Relaxed structures from a DFT study of an adlayer of MeCp on Ir(111)

They can include metastable forms and reference structures, such as a clean host or a free molecule. Learned potentials proposed many of the starting structures, and made any amorphous part.

A slab (C30H35Ir150), relaxed in rev-vdW-DF2 with the first 100 atoms held:
215
Lattice="13.643 0 0 -6.8215 11.8152 0 0 0 30" pbc="T T F"
Ir 1.364 0.788 6
Ir 4.093 0.788 6
Ir 6.821 0.788 6
Ir 9.55 0.788 6
Ir 12.279 0.788 6
Ir 0 3.151 6
Ir 2.729 3.151 6
Ir 5.457 3.151 6
Ir 8.186 3.151 6
Ir 10.914 3.151 6
Ir -1.364 5.514 6
Ir 1.364 5.514 6
Ir 4.093 5.514 6
Ir 6.822 5.514 6
Ir 9.55 5.514 6
Ir -2.729 7.877 6
Ir 0 7.877 6
Ir 2.729 7.877 6
Ir 5.457 7.877 6
Ir 8.186 7.877 6
Ir -4.093 10.24 6
Ir -1.364 10.24 6
Ir 1.364 10.24 6
Ir 4.093 10.24 6
Ir 6.822 10.24 6
Ir 0 0 8.228
Ir 2.729 0 8.228
Ir 5.457 0 8.228
Ir 8.186 0 8.228
Ir 10.914 0 8.228
Ir -1.364 2.363 8.228
Ir 1.364 2.363 8.228
Ir 4.093 2.363 8.228
Ir 6.822 2.363 8.228
Ir 9.55 2.363 8.228
Ir -2.729 4.726 8.228
Ir 0 4.726 8.228
Ir 2.729 4.726 8.228
Ir 5.457 4.726 8.228
Ir 8.186 4.726 8.228
Ir -4.093 7.089 8.228
Ir -1.364 7.089 8.228
Ir 1.364 7.089 8.228
Ir 4.093 7.089 8.228
Ir 6.821 7.089 8.228
Ir -5.457 9.452 8.228
Ir -2.729 9.452 8.228
Ir 0 9.452 8.228
Ir 2.729 9.452 8.228
Ir 5.457 9.452 8.228
Ir 0 1.575 10.456
Ir 2.729 1.575 10.456
Ir 5.457 1.575 10.456
Ir 8.186 1.575 10.456
Ir 10.914 1.575 10.456
Ir -1.364 3.938 10.456
Ir 1.364 3.938 10.456
Ir 4.093 3.938 10.456
Ir 6.822 3.938 10.456
Ir 9.55 3.938 10.456
Ir -2.729 6.301 10.456
Ir 0 6.301 10.456
Ir 2.729 6.301 10.456
Ir 5.457 6.301 10.456
Ir 8.186 6.301 10.456
Ir -4.093 8.665 10.456
Ir -1.364 8.665 10.456
Ir 1.364 8.665 10.456
Ir 4.093 8.665 10.456
Ir 6.821 8.665 10.456
Ir -5.457 11.027 10.456
Ir -2.729 11.027 10.456
Ir 0 11.027 10.456
Ir 2.729 11.027 10.456
Ir 5.457 11.027 10.456
Ir 1.364 0.788 12.684
Ir 4.093 0.788 12.684
Ir 6.821 0.788 12.684
Ir 9.55 0.788 12.684
Ir 12.279 0.788 12.684
Ir 0 3.151 12.684
Ir 2.729 3.151 12.684
Ir 5.457 3.151 12.684
Ir 8.186 3.151 12.684
Ir 10.914 3.151 12.684
Ir -1.364 5.514 12.684
Ir 1.364 5.514 12.684
Ir 4.093 5.514 12.684
Ir 6.822 5.514 12.684
Ir 9.55 5.514 12.684
Ir -2.729 7.877 12.684
Ir 0 7.877 12.684
Ir 2.729 7.877 12.684
Ir 5.457 7.877 12.684
Ir 8.186 7.877 12.684
Ir -4.093 10.24 12.684
Ir -1.364 10.24 12.684
Ir 1.364 10.24 12.684
Ir 4.093 10.24 12.684
Ir 6.822 10.24 12.684
Ir 2.732 0.01 14.873
Ir 5.477 0.003 14.898
Ir 8.174 0.014 14.911
Ir 10.917 0.024 14.905
Ir 13.622 0.015 14.9
Ir -1.359 2.36 14.913
Ir 1.347 2.362 14.925
Ir 4.098 2.393 14.925
Ir 6.818 2.351 14.904
Ir 9.533 2.356 14.95
Ir 0.003 4.743 14.908
Ir 2.744 4.728 14.917
Ir 5.453 4.732 14.895
Ir 8.197 4.722 14.899
Ir 10.907 4.729 14.908
Ir -1.362 7.062 14.947
Ir 1.369 7.066 14.942
Ir 4.095 7.078 14.893
Ir 6.842 7.078 14.913
Ir 9.549 7.068 14.907
Ir -2.72 9.445 14.868
Ir 2.727 9.449 14.877
Ir 0.001 9.465 14.911
Ir 5.448 9.472 14.906
Ir 8.183 9.451 14.873
Ir 2.742 1.561 17.047
Ir 6.815 3.938 17.019
Ir -4.092 8.709 17.037
Ir -1.381 8.687 17.046
Ir 4.084 8.685 17.047
Ir 6.821 8.682 17.033
Ir -5.425 11.003 17.035
Ir -2.757 11.008 17.039
Ir 2.722 10.985 17.036
Ir 5.43 1.549 17.118
Ir 10.952 1.606 17.118
Ir 1.341 3.932 17.061
Ir 9.548 3.946 17.1
Ir -1.325 3.957 17.05
Ir 5.474 6.323 17.071
Ir 1.373 8.676 17.055
Ir 2.72 6.328 17.238
Ir 0.07 1.554 17.312
Ir 8.208 1.579 17.256
Ir 4.096 3.908 17.299
Ir -2.729 6.328 17.259
Ir 0.01 6.318 17.269
Ir 8.153 6.344 17.268
Ir -0.016 10.981 17.327
Ir 5.432 10.987 17.254
C 5.098 6.077 19.134
C 5.911 1.272 19.171
C 11.498 1.358 19.174
C 7.269 1.886 19.227
C 9.456 4.495 19.151
C 4.88 4.601 19.244
C -2.997 5.375 19.232
C 8.293 5.43 19.242
C 3.744 6.675 19.222
C 4.677 11.684 19.239
C 8.262 0.853 19.293
C -0.7 1.745 19.3
C 2.774 5.632 19.272
C -3.403 6.749 19.297
C 8.751 6.795 19.329
H -1.15 7.072 19.333
C 6.024 11.2 19.303
C 0.731 11.366 19.331
C -0.689 11.609 19.331
C 0.118 0.557 19.367
C 3.475 4.327 19.354
C -0.123 6.701 19.453
H 0.822 8.75 19.496
H 7.432 2.884 19.631
H -2.058 4.999 19.618
H 3.57 7.688 19.589
H 3.819 11.106 19.588
H 2.234 0.936 19.709
H 5.625 3.942 19.689
H 7.347 5.108 19.672
H 1.807 5.715 19.738
H -2.696 10.876 19.692
H 9.217 0.979 19.793
H 5.14 1.712 19.813
H 10.805 1.911 19.822
H -0.413 2.683 19.781
H 9.452 3.608 19.799
H 5.877 6.527 19.754
H -2.842 7.543 19.794
H 6.312 10.255 19.765
H 1.185 10.511 19.833
H 7.048 8.05 19.861
H -5.019 8.853 19.925
H 1.844 3.086 19.999
C 0.674 7.809 20.025
C 1.399 0.375 20.138
C 8.106 7.902 20.122
H -1.402 9.714 20.094
C -1.676 10.778 20.102
H -5.132 11.13 20.132
H 3.452 2.373 20.288
C 2.883 3.308 20.276
H -0.514 4.682 20.493
C -0.079 5.678 20.536
H 1.258 0.692 21.188
H 8.179 7.681 21.203
H -1.695 11.128 21.153
H 2.875 3.721 21.303
C 1.093 7.511 21.292
C 0.6 6.181 21.61
H 2.146 9.337 21.749
C 1.915 8.363 22.206
H 2.874 7.874 22.454
H 0.774 5.663 22.555
H 1.399 8.551 23.161

A slab (C30H35Ir150), relaxed in rev-vdW-DF2 with the first 100 atoms held:
215
Lattice="13.643 0 0 -6.8215 11.8152 0 0 0 30" pbc="T T F"
Ir 1.364 0.788 6
Ir 4.093 0.788 6
Ir 6.821 0.788 6
Ir 9.55 0.788 6
Ir 12.279 0.788 6
Ir 0 3.151 6
Ir 2.729 3.151 6
Ir 5.457 3.151 6
Ir 8.186 3.151 6
Ir 10.914 3.151 6
Ir -1.364 5.514 6
Ir 1.364 5.514 6
Ir 4.093 5.514 6
Ir 6.822 5.514 6
Ir 9.55 5.514 6
Ir -2.729 7.877 6
Ir 0 7.877 6
Ir 2.729 7.877 6
Ir 5.457 7.877 6
Ir 8.186 7.877 6
Ir -4.093 10.24 6
Ir -1.364 10.24 6
Ir 1.364 10.24 6
Ir 4.093 10.24 6
Ir 6.822 10.24 6
Ir 0 0 8.228
Ir 2.729 0 8.228
Ir 5.457 0 8.228
Ir 8.186 0 8.228
Ir 10.914 0 8.228
Ir -1.364 2.363 8.228
Ir 1.364 2.363 8.228
Ir 4.093 2.363 8.228
Ir 6.822 2.363 8.228
Ir 9.55 2.363 8.228
Ir -2.729 4.726 8.228
Ir 0 4.726 8.228
Ir 2.729 4.726 8.228
Ir 5.457 4.726 8.228
Ir 8.186 4.726 8.228
Ir -4.093 7.089 8.228
Ir -1.364 7.089 8.228
Ir 1.364 7.089 8.228
Ir 4.093 7.089 8.228
Ir 6.821 7.089 8.228
Ir -5.457 9.452 8.228
Ir -2.729 9.452 8.228
Ir 0 9.452 8.228
Ir 2.729 9.452 8.228
Ir 5.457 9.452 8.228
Ir 0 1.575 10.456
Ir 2.729 1.575 10.456
Ir 5.457 1.575 10.456
Ir 8.186 1.575 10.456
Ir 10.914 1.575 10.456
Ir -1.364 3.938 10.456
Ir 1.364 3.938 10.456
Ir 4.093 3.938 10.456
Ir 6.822 3.938 10.456
Ir 9.55 3.938 10.456
Ir -2.729 6.301 10.456
Ir 0 6.301 10.456
Ir 2.729 6.301 10.456
Ir 5.457 6.301 10.456
Ir 8.186 6.301 10.456
Ir -4.093 8.665 10.456
Ir -1.364 8.665 10.456
Ir 1.364 8.665 10.456
Ir 4.093 8.665 10.456
Ir 6.821 8.665 10.456
Ir -5.457 11.027 10.456
Ir -2.729 11.027 10.456
Ir 0 11.027 10.456
Ir 2.729 11.027 10.456
Ir 5.457 11.027 10.456
Ir 1.364 0.788 12.684
Ir 4.093 0.788 12.684
Ir 6.821 0.788 12.684
Ir 9.55 0.788 12.684
Ir 12.279 0.788 12.684
Ir 0 3.151 12.684
Ir 2.729 3.151 12.684
Ir 5.457 3.151 12.684
Ir 8.186 3.151 12.684
Ir 10.914 3.151 12.684
Ir -1.364 5.514 12.684
Ir 1.364 5.514 12.684
Ir 4.093 5.514 12.684
Ir 6.822 5.514 12.684
Ir 9.55 5.514 12.684
Ir -2.729 7.877 12.684
Ir 0 7.877 12.684
Ir 2.729 7.877 12.684
Ir 5.457 7.877 12.684
Ir 8.186 7.877 12.684
Ir -4.093 10.24 12.684
Ir -1.364 10.24 12.684
Ir 1.364 10.24 12.684
Ir 4.093 10.24 12.684
Ir 6.822 10.24 12.684
Ir -0.003 0.008 14.912
Ir 8.185 0.001 14.907
Ir -1.356 2.377 14.94
Ir 1.341 2.357 14.909
Ir 4.086 2.382 14.915
Ir 6.826 2.367 14.906
Ir 9.552 2.362 14.899
Ir -0.016 4.723 14.92
Ir 2.729 4.719 14.895
Ir 5.454 4.729 14.902
Ir 8.185 4.711 14.912
Ir 10.908 4.73 14.93
Ir -4.088 7.081 14.901
Ir -1.338 7.069 14.923
Ir 1.366 7.085 14.913
Ir 4.111 7.087 14.902
Ir 6.822 7.087 14.903
Ir -2.722 9.448 14.874
Ir -5.455 9.469 14.901
Ir 0.005 9.472 14.903
Ir 2.732 9.478 14.899
Ir 5.46 9.462 14.888
Ir -4.116 11.807 14.905
Ir -1.355 11.807 14.904
Ir 4.088 11.808 14.927
Ir 2.735 1.571 17.046
Ir 5.417 1.553 17.028
Ir 10.915 1.587 17.029
Ir 2.739 6.322 17.035
Ir 8.222 6.316 17.045
Ir 6.835 8.648 17.046
Ir 1.377 8.656 17.032
Ir 8.183 1.584 17.109
Ir 1.352 3.919 17.067
Ir 6.797 3.914 17.136
Ir -2.737 6.357 17.146
Ir -4.078 8.674 17.058
Ir -1.374 8.67 17.06
Ir 4.099 8.677 17.052
Ir -2.73 10.995 17.056
Ir 5.444 11.012 17.12
Ir 4.062 3.912 17.237
Ir 9.525 3.91 17.154
Ir -1.405 3.989 17.21
Ir 0.088 6.293 17.215
Ir 5.501 6.346 17.207
Ir 0.006 1.59 17.3
Ir -5.436 10.992 17.299
Ir -0.05 11.009 17.293
Ir 2.723 11.009 17.3
C -2.242 4.513 19.137
C 6.976 0.191 19.245
C 8.169 1.071 19.16
C 6.2 4.196 19.169
C 3.953 4.979 19.191
C 6.184 5.688 19.228
C -2.598 5.984 19.248
C 4.831 6.165 19.236
C 5.874 11.306 19.178
C 9.329 0.133 19.265
C 12.983 0.962 19.278
C 0.765 1.16 19.337
C 4.758 3.788 19.276
C 10.056 3.86 19.282
C 0.617 6.111 19.34
C 2.028 10.592 19.34
C 7.207 10.656 19.265
C 0.523 10.623 19.37
C -5.386 11.635 19.373
H -0.398 6.504 19.527
H 10.051 2.816 19.61
H 2.945 4.981 19.58
H 7.031 6.268 19.586
H 7.315 9.635 19.638
H 10.277 0.457 19.695
H 6.034 0.551 19.653
H 12.268 1.661 19.719
H -1.871 6.694 19.658
H 4.499 7.11 19.666
H 3.549 0.093 19.771
H 1.235 2.031 19.797
H 8.176 1.961 19.799
H 6.883 3.655 19.83
H 0.244 3.913 19.848
H 1.728 8.044 19.762
H -4.539 8.078 19.774
H -0.38 8.676 19.787
H 2.597 9.794 19.82
H 5.082 10.887 19.812
H 4.777 1.722 19.929
H -1.509 4.167 19.883
C 9.222 4.811 20.02
C 9.769 6.061 19.972
C 0.748 4.838 20.1
C 1.553 7.014 20.051
H 3.243 2.568 20.191
C 4.334 2.685 20.199
C -0.328 9.692 20.197
H -1.355 10.082 20.243
H -3.912 10.31 20.198
C -4.144 11.383 20.185
H 8.301 4.56 20.538
C 9.273 7.328 20.574
H 8.336 7.191 21.135
H 4.649 2.931 21.231
C 1.54 5.048 21.199
C 2.046 6.407 21.177
H 0.071 9.624 21.225
H -4.298 11.725 21.226
H -3.618 7.758 21.258
H 1.778 4.308 21.965
H 3.202 8.044 21.967
H 3.925 6.439 22.234
C 2.971 6.993 22.194
H 2.537 6.952 23.206

A slab (C30H35Ir150), relaxed in rev-vdW-DF2 with the first 100 atoms held:
215
Lattice="13.643 0 0 -6.8215 11.8152 0 0 0 30" pbc="T T F"
Ir 1.364 0.788 6
Ir 4.093 0.788 6
Ir 6.821 0.788 6
Ir 9.55 0.788 6
Ir 12.279 0.788 6
Ir 0 3.151 6
Ir 2.729 3.151 6
Ir 5.457 3.151 6
Ir 8.186 3.151 6
Ir 10.914 3.151 6
Ir -1.364 5.514 6
Ir 1.364 5.514 6
Ir 4.093 5.514 6
Ir 6.822 5.514 6
Ir 9.55 5.514 6
Ir -2.729 7.877 6
Ir 0 7.877 6
Ir 2.729 7.877 6
Ir 5.457 7.877 6
Ir 8.186 7.877 6
Ir -4.093 10.24 6
Ir -1.364 10.24 6
Ir 1.364 10.24 6
Ir 4.093 10.24 6
Ir 6.822 10.24 6
Ir 0 0 8.228
Ir 2.729 0 8.228
Ir 5.457 0 8.228
Ir 8.186 0 8.228
Ir 10.914 0 8.228
Ir -1.364 2.363 8.228
Ir 1.364 2.363 8.228
Ir 4.093 2.363 8.228
Ir 6.822 2.363 8.228
Ir 9.55 2.363 8.228
Ir -2.729 4.726 8.228
Ir 0 4.726 8.228
Ir 2.729 4.726 8.228
Ir 5.457 4.726 8.228
Ir 8.186 4.726 8.228
Ir -4.093 7.089 8.228
Ir -1.364 7.089 8.228
Ir 1.364 7.089 8.228
Ir 4.093 7.089 8.228
Ir 6.821 7.089 8.228
Ir -5.457 9.452 8.228
Ir -2.729 9.452 8.228
Ir 0 9.452 8.228
Ir 2.729 9.452 8.228
Ir 5.457 9.452 8.228
Ir 0 1.575 10.456
Ir 2.729 1.575 10.456
Ir 5.457 1.575 10.456
Ir 8.186 1.575 10.456
Ir 10.914 1.575 10.456
Ir -1.364 3.938 10.456
Ir 1.364 3.938 10.456
Ir 4.093 3.938 10.456
Ir 6.822 3.938 10.456
Ir 9.55 3.938 10.456
Ir -2.729 6.301 10.456
Ir 0 6.301 10.456
Ir 2.729 6.301 10.456
Ir 5.457 6.301 10.456
Ir 8.186 6.301 10.456
Ir -4.093 8.665 10.456
Ir -1.364 8.665 10.456
Ir 1.364 8.665 10.456
Ir 4.093 8.665 10.456
Ir 6.821 8.665 10.456
Ir -5.457 11.027 10.456
Ir -2.729 11.027 10.456
Ir 0 11.027 10.456
Ir 2.729 11.027 10.456
Ir 5.457 11.027 10.456
Ir 1.364 0.788 12.684
Ir 4.093 0.788 12.684
Ir 6.821 0.788 12.684
Ir 9.55 0.788 12.684
Ir 12.279 0.788 12.684
Ir 0 3.151 12.684
Ir 2.729 3.151 12.684
Ir 5.457 3.151 12.684
Ir 8.186 3.151 12.684
Ir 10.914 3.151 12.684
Ir -1.364 5.514 12.684
Ir 1.364 5.514 12.684
Ir 4.093 5.514 12.684
Ir 6.822 5.514 12.684
Ir 9.55 5.514 12.684
Ir -2.729 7.877 12.684
Ir 0 7.877 12.684
Ir 2.729 7.877 12.684
Ir 5.457 7.877 12.684
Ir 8.186 7.877 12.684
Ir -4.093 10.24 12.684
Ir -1.364 10.24 12.684
Ir 1.364 10.24 12.684
Ir 4.093 10.24 12.684
Ir 6.822 10.24 12.684
Ir 0.008 0.011 14.923
Ir 2.734 0.009 14.91
Ir 5.469 0.001 14.919
Ir 8.185 0.004 14.915
Ir 4.104 2.347 14.921
Ir 6.818 2.342 14.934
Ir -1.349 2.364 14.944
Ir 1.358 2.382 14.917
Ir 9.554 2.367 14.899
Ir 2.712 4.723 14.903
Ir 5.459 4.725 14.893
Ir 8.175 4.74 14.896
Ir 10.916 4.713 14.903
Ir -1.359 7.085 14.888
Ir 1.356 7.077 14.906
Ir 4.106 7.096 14.888
Ir 6.813 7.091 14.912
Ir 9.533 7.093 14.882
Ir 2.718 9.445 14.89
Ir -5.46 9.474 14.91
Ir -2.728 9.473 14.892
Ir 0.027 9.451 14.915
Ir 5.47 9.472 14.905
Ir 4.106 11.805 14.908
Ir -0.021 4.705 14.958
Ir 2.743 1.623 17.037
Ir 6.763 3.977 17.046
Ir -2.752 6.351 17.036
Ir -4.079 8.663 17.038
Ir -1.391 8.654 17.016
Ir 4.091 8.701 17.034
Ir 10.902 1.543 17.076
Ir 8.239 1.578 17.121
Ir 4.104 3.921 17.064
Ir 9.481 4.04 17.107
Ir 2.78 6.297 17.055
Ir 6.805 8.634 17.122
Ir 2.742 10.977 17.058
Ir -0.002 1.62 17.239
Ir 1.382 4.02 17.197
Ir -0.117 6.313 17.18
Ir 5.43 6.293 17.151
Ir 8.183 6.35 17.179
Ir 1.428 8.607 17.224
Ir -5.428 11.001 17.209
Ir -2.716 10.976 17.154
Ir 0.049 11 17.224
Ir 5.455 11.014 17.204
Ir 5.448 1.565 17.34
Ir -1.471 3.887 17.258
C 10.484 1.975 19.079
C 8.993 2.093 19.09
C 8.731 3.532 19.103
C 1.442 5.094 19.15
C 2.342 6.308 19.08
C 6.756 7.847 19.081
C 1.649 0.139 19.189
C -0.49 1.011 19.247
C 0.884 1.384 19.225
C 9.957 4.27 19.186
C 0.089 5.672 19.247
C 5.602 6.894 19.227
C 1.528 7.597 19.207
C -0.737 10.596 19.186
C -6.077 10.845 19.236
C -2.159 11.052 19.236
C 6.141 11.338 19.24
C 4.786 0.742 19.335
C 6.164 1.133 19.349
C 11.12 3.357 19.293
C 7.949 6.966 19.332
C 0.133 7.095 19.251
C 0.157 11.7 19.279
H 7.753 3.938 19.361
H 10.026 5.298 19.547
H 4.653 7.369 19.499
H 2.65 0.105 19.569
H -0.769 5.116 19.584
H 8.894 7.456 19.602
H -0.706 7.693 19.612
H -0.487 9.612 19.573
H 10.821 1.173 19.736
H 12.448 1.641 19.742
H 1.284 2.3 19.659
H 3.236 6.255 19.703
H 7.861 9.91 19.701
H 1.159 11.604 19.692
H 4.015 1.379 19.769
H 6.678 8.678 19.796
H 8.494 1.509 19.868
H 6.511 2.034 19.854
H 1.731 4.309 19.868
H 4.71 4.189 19.962
C 6.076 5.823 20.125
H 3.033 8.851 20.122
H -2.743 9.154 20.057
C 7.437 5.924 20.226
H 4.194 11.163 20.21
C 1.997 8.532 20.307
H 5.152 9.687 20.26
C -2.85 10.219 20.321
C 5.22 10.781 20.315
H 1.385 9.439 20.39
H -3.913 10.4 20.493
H -0.725 3.302 20.641
C -1.797 3.539 20.641
C 5.207 4.789 20.754
H 8.056 5.294 20.865
H -1.909 4.569 21.014
H 1.966 8.008 21.282
H -2.33 10.384 21.284
H 5.592 11.051 21.322
H 11.36 2.883 21.387
H 5.787 4.107 21.395
H 4.405 5.237 21.366

A slab (C42H49Ir150), relaxed in rev-vdW-DF2 with the first 100 atoms held:
241
Lattice="13.643 0 0 -6.8215 11.8152 0 0 0 30" pbc="T T F"
Ir 1.364 0.788 6
Ir 4.093 0.788 6
Ir 6.821 0.788 6
Ir 9.55 0.788 6
Ir 12.279 0.788 6
Ir 0 3.151 6
Ir 2.729 3.151 6
Ir 5.457 3.151 6
Ir 8.186 3.151 6
Ir 10.914 3.151 6
Ir -1.364 5.514 6
Ir 1.364 5.514 6
Ir 4.093 5.514 6
Ir 6.822 5.514 6
Ir 9.55 5.514 6
Ir -2.729 7.877 6
Ir 0 7.877 6
Ir 2.729 7.877 6
Ir 5.457 7.877 6
Ir 8.186 7.877 6
Ir -4.093 10.24 6
Ir -1.364 10.24 6
Ir 1.364 10.24 6
Ir 4.093 10.24 6
Ir 6.822 10.24 6
Ir 0 0 8.228
Ir 2.729 0 8.228
Ir 5.457 0 8.228
Ir 8.186 0 8.228
Ir 10.914 0 8.228
Ir -1.364 2.363 8.228
Ir 1.364 2.363 8.228
Ir 4.093 2.363 8.228
Ir 6.822 2.363 8.228
Ir 9.55 2.363 8.228
Ir -2.729 4.726 8.228
Ir 0 4.726 8.228
Ir 2.729 4.726 8.228
Ir 5.457 4.726 8.228
Ir 8.186 4.726 8.228
Ir -4.093 7.089 8.228
Ir -1.364 7.089 8.228
Ir 1.364 7.089 8.228
Ir 4.093 7.089 8.228
Ir 6.821 7.089 8.228
Ir -5.457 9.452 8.228
Ir -2.729 9.452 8.228
Ir 0 9.452 8.228
Ir 2.729 9.452 8.228
Ir 5.457 9.452 8.228
Ir 0 1.575 10.456
Ir 2.729 1.575 10.456
Ir 5.457 1.575 10.456
Ir 8.186 1.575 10.456
Ir 10.914 1.575 10.456
Ir -1.364 3.938 10.456
Ir 1.364 3.938 10.456
Ir 4.093 3.938 10.456
Ir 6.822 3.938 10.456
Ir 9.55 3.938 10.456
Ir -2.729 6.301 10.456
Ir 0 6.301 10.456
Ir 2.729 6.301 10.456
Ir 5.457 6.301 10.456
Ir 8.186 6.301 10.456
Ir -4.093 8.665 10.456
Ir -1.364 8.665 10.456
Ir 1.364 8.665 10.456
Ir 4.093 8.665 10.456
Ir 6.821 8.665 10.456
Ir -5.457 11.027 10.456
Ir -2.729 11.027 10.456
Ir 0 11.027 10.456
Ir 2.729 11.027 10.456
Ir 5.457 11.027 10.456
Ir 1.364 0.788 12.684
Ir 4.093 0.788 12.684
Ir 6.821 0.788 12.684
Ir 9.55 0.788 12.684
Ir 12.279 0.788 12.684
Ir 0 3.151 12.684
Ir 2.729 3.151 12.684
Ir 5.457 3.151 12.684
Ir 8.186 3.151 12.684
Ir 10.914 3.151 12.684
Ir -1.364 5.514 12.684
Ir 1.364 5.514 12.684
Ir 4.093 5.514 12.684
Ir 6.822 5.514 12.684
Ir 9.55 5.514 12.684
Ir -2.729 7.877 12.684
Ir 0 7.877 12.684
Ir 2.729 7.877 12.684
Ir 5.457 7.877 12.684
Ir 8.186 7.877 12.684
Ir -4.093 10.24 12.684
Ir -1.364 10.24 12.684
Ir 1.364 10.24 12.684
Ir 4.093 10.24 12.684
Ir 6.822 10.24 12.684
Ir 0.011 0.003 14.877
Ir 2.731 0.006 14.881
Ir 5.473 0 14.89
Ir 10.896 0.003 14.916
Ir 6.836 2.348 14.881
Ir -1.362 2.359 14.896
Ir 1.358 2.373 14.909
Ir 4.092 2.389 14.926
Ir 9.545 2.364 14.904
Ir 0.012 4.722 14.924
Ir 5.453 4.727 14.904
Ir 8.209 4.726 14.905
Ir 10.904 4.719 14.902
Ir -4.097 7.113 14.898
Ir -1.363 7.099 14.903
Ir 1.35 7.083 14.904
Ir 4.091 7.06 14.923
Ir 6.809 7.117 14.936
Ir -2.713 9.436 14.912
Ir 8.184 9.44 14.907
Ir -0.003 9.481 14.924
Ir 2.729 9.47 14.9
Ir 5.45 9.453 14.889
Ir 2.726 4.731 14.956
Ir 1.377 11.804 15.005
Ir 5.47 1.578 17.047
Ir -1.355 3.91 17.039
Ir 6.862 3.934 17.001
Ir -2.782 6.324 17.039
Ir 4.069 8.619 17.037
Ir 1.369 8.704 17.031
Ir -5.402 11.015 17.008
Ir -2.728 11.029 17.018
Ir 5.471 11.075 17.02
Ir 0.013 1.531 17.142
Ir 2.74 1.571 17.123
Ir 10.919 1.571 17.081
Ir 5.429 6.273 17.129
Ir 8.191 6.324 17.068
Ir 8.188 1.604 17.239
Ir 1.353 3.88 17.201
Ir 4.129 3.935 17.198
Ir -0.096 6.205 17.17
Ir 2.665 6.331 17.191
Ir -4.096 8.694 17.227
Ir -1.309 8.657 17.187
Ir 6.795 8.67 17.234
Ir 9.566 4.016 17.332
Ir 2.819 10.939 17.28
Ir -0.042 11.073 17.273
H 6.338 5.923 19.042
C 1.185 8.306 19.049
C 10.454 1.78 19.119
C 2.059 1.883 19.076
H 5.77 3.483 19.132
C 1.768 6.911 19.122
C 4.348 8.805 19.087
C 5.368 10.919 19.081
C 0.73 1.182 19.18
C 9.047 1.302 19.21
C 10.369 3.252 19.238
C 0.575 6.068 19.224
C -0.326 8.236 19.152
C 5.829 8.621 19.211
C 6.422 9.908 19.203
H -1.47 10.547 19.247
H 4.618 1.229 19.265
C 8.177 2.434 19.293
C 4.928 4.181 19.292
C -0.627 6.812 19.317
C 4.034 10.267 19.288
H 0.812 0.111 19.363
C 1.652 3.308 19.356
C 8.999 3.665 19.413
C 5.327 5.605 19.391
H -2.883 8.523 19.402
C -3.921 8.901 19.393
C -0.708 11.328 19.414
H 0.608 5.048 19.542
H -2.763 6.357 19.45
H 12.364 0.047 19.582
H 8.771 0.332 19.608
H 11.216 3.81 19.629
H 2.424 4.027 19.628
H 3.73 8.108 19.648
H 1.695 9.084 19.611
H 7.409 10.113 19.604
C 5.449 0.777 19.812
H 11.19 1.295 19.758
H 2.794 1.475 19.8
H 7.196 2.38 19.75
H 2.578 6.704 19.842
H 6.298 7.811 19.757
H -3.365 11.088 19.801
H -0.815 8.91 19.865
H 8.59 7.037 19.975
C -1.835 6.321 20.051
C -3.928 10.209 20.104
C -0.011 1.936 20.193
C 8.85 8.057 20.234
H 7.617 5.103 20.302
C 0.553 3.162 20.361
H -1.688 5.29 20.387
C 4.21 3.911 20.529
C 8.596 4.639 20.481
H 9.348 5.417 20.637
C 4.821 6.098 20.607
C 0.146 11.023 20.571
H 0.736 10.125 20.692
C 3.519 10.536 20.703
H -0.8 1.537 20.833
H 3.827 2.939 20.831
H -2.004 6.954 20.941
H 3.298 11.589 20.918
H 4.97 7.088 21.031
H 2.645 9.934 20.976
C 5.896 1.155 21.055
C 4.16 5.056 21.311
C 8.429 8.748 21.334
C -4.657 10.094 21.251
H 8.511 4.071 21.428
H 4.335 10.232 21.39
C 6.848 0.179 21.531
H 0.425 5.068 21.479
H 5.581 2.029 21.624
C 0.312 3.983 21.6
H -0.689 3.782 22.012
H -4.801 10.878 21.998
H 7.281 7.2 22.302
H 1.042 3.68 22.371
C 7.528 8.265 22.425
H 6.58 8.833 22.442
H 2.641 5.808 22.649
C 3.562 5.201 22.674
C 7.551 0.245 22.848
H 8.238 1.11 22.886
H 1.32 11.153 23.037
H 3.306 4.224 23.107
H 4.259 5.707 23.36
H 7.989 8.396 23.418
H 6.84 0.37 23.68
